Relaxed surfaces of MoF3 (R-3c)

Miller indices refer to the conventional cell with roughly a = 5.2 Å, c = 14.4 Å. A slab's termination, or an adsorbate's site, needn't be the most stable one. Unless it was free, the lattice is the bulk crystal's, which may come from another functional.

A (01-12) slab (36 F and 12 Mo atoms), relaxed in r2SCAN+U:
48
Lattice="5.7175 0 0 0 10.3734 0 0 0 26.0594" pbc="T T F"
F 2.437 3.816 7.916
F 5.291 9.135 7.952
F 2.386 1.144 8.588
F 5.254 1.417 8.595
F 2.969 6.266 8.781
F 0.108 6.684 8.766
Mo 3.688 2.637 9.222
Mo 1.33 5.08 9.291
Mo 4.196 7.863 9.324
Mo 0.835 10.303 9.255
F 5.224 4.046 9.528
F 2.374 8.898 9.573
F 2.266 3.595 10.334
F 5.15 9.329 10.383
F 4.294 1.851 11.035
F 1.465 0.704 11.065
F 1.06 5.948 11.142
F 3.935 7.007 11.181
F 0.471 3.507 12.477
F 3.351 4.353 12.56
F 3.298 9.442 12.604
F 0.459 8.634 12.689
Mo 1.519 0 13.03
Mo 4.405 2.625 12.967
Mo 1.519 5.187 13.03
Mo 4.35 7.748 13.093
F 2.578 1.739 13.37
F 5.457 0.931 13.455
F 5.404 6.02 13.499
F 2.567 6.866 13.583
F 4.819 3.367 14.878
F 1.977 4.425 14.918
F 4.461 8.522 15.024
F 1.572 9.669 14.995
F 3.605 1.044 15.677
F 0.771 6.779 15.725
F 0.663 1.475 16.486
F 3.531 6.327 16.531
Mo 4.559 2.51 16.736
Mo 2.202 0.07 16.804
Mo 1.707 5.293 16.768
Mo 5.067 7.737 16.837
F 2.929 3.689 17.293
F 0.068 4.107 17.278
F 3.501 8.956 17.464
F 0.651 9.229 17.471
F 3.464 1.238 18.107
F 0.6 6.557 18.143

A (01-12) slab (18 F and 6 Mo atoms), relaxed in r2SCAN+U with the first 8 atoms held:
24
Lattice="5.1867 0 0 0 5.7175 0 0 0 24.6853" pbc="T T F"
F 4.255 2.773 11.116
F 3.525 5.632 11.116
Mo 0 1.012 11.656
Mo 2.593 3.871 11.656
F 1.662 2.11 12.195
F 0.931 4.969 12.195
F 4.456 1.265 13.569
F 3.324 4.124 13.569
F 0.187 0.809 7.203
F 1.994 3.443 7.18
Mo 3.726 2.176 7.582
F 2.807 0.325 7.681
F 4.615 3.927 8.335
Mo 1.152 5.014 8.252
F 0.678 0.708 9.736
F 1.907 3.702 9.733
F 1.771 0.349 14.864
F 1.17 3.302 14.875
Mo 0.168 1.531 15.475
Mo 2.706 4.386 15.51
F 4.332 5.425 15.862
F 3.714 2.703 15.987
F 1.02 1.75 17.166
F 1.97 4.563 17.166

A (11-26) slab (36 F and 12 Mo atoms), relaxed in r2SCAN+U with the first 18 atoms held:
48
Lattice="7.7196 0 0 -3.4849 8.2802 0 0 0 25.2316" pbc="T T F"
Mo 1.125 0.473 10.841
Mo 4.985 0.473 10.841
F 4.681 5.093 11.091
F 3.43 8.067 11.091
F 5.663 2.383 11.228
F 0.821 1.97 12.228
F -0.43 4.567 12.366
F -1.682 7.54 12.366
Mo 1.5 3.88 12.616
Mo 5.359 3.88 12.616
F 4.681 0.22 12.866
F 3.43 3.193 12.866
F 2.178 5.79 13.003
F 5.056 5.377 14.004
F 6.038 2.667 14.141
F 3.804 7.974 14.141
Mo -1.985 7.287 14.391
Mo 1.875 7.287 14.391
F 3.167 1.969 6.553
F 0.113 6.269 7.788
F 1.699 3.739 7.916
Mo 2.996 2.204 8.411
F 4.642 3.501 8.387
F 3.213 5.947 8.808
F 4.618 0.864 8.86
F 1.091 1.436 9.028
Mo 1.188 5.32 9.106
Mo 5.158 5.31 9.126
F -0.711 4.558 9.558
F -1.953 7.19 9.595
F 0.838 6.851 10.507
F 2.033 4.048 10.626
F 3.046 1.302 10.749
F -0.048 6.46 14.479
F 0.969 3.715 14.607
F 2.166 0.908 14.725
F 4.962 0.576 15.633
F 3.715 3.202 15.683
Mo 1.815 2.437 16.126
Mo 5.569 2.456 16.108
F 1.884 6.322 16.201
F -0.209 1.811 16.421
F -1.644 6.882 16.374
Mo -0.013 5.548 16.823
F -1.667 4.256 16.896
F 1.284 4.016 17.31
F 2.874 1.477 17.445
F -0.173 5.799 18.68
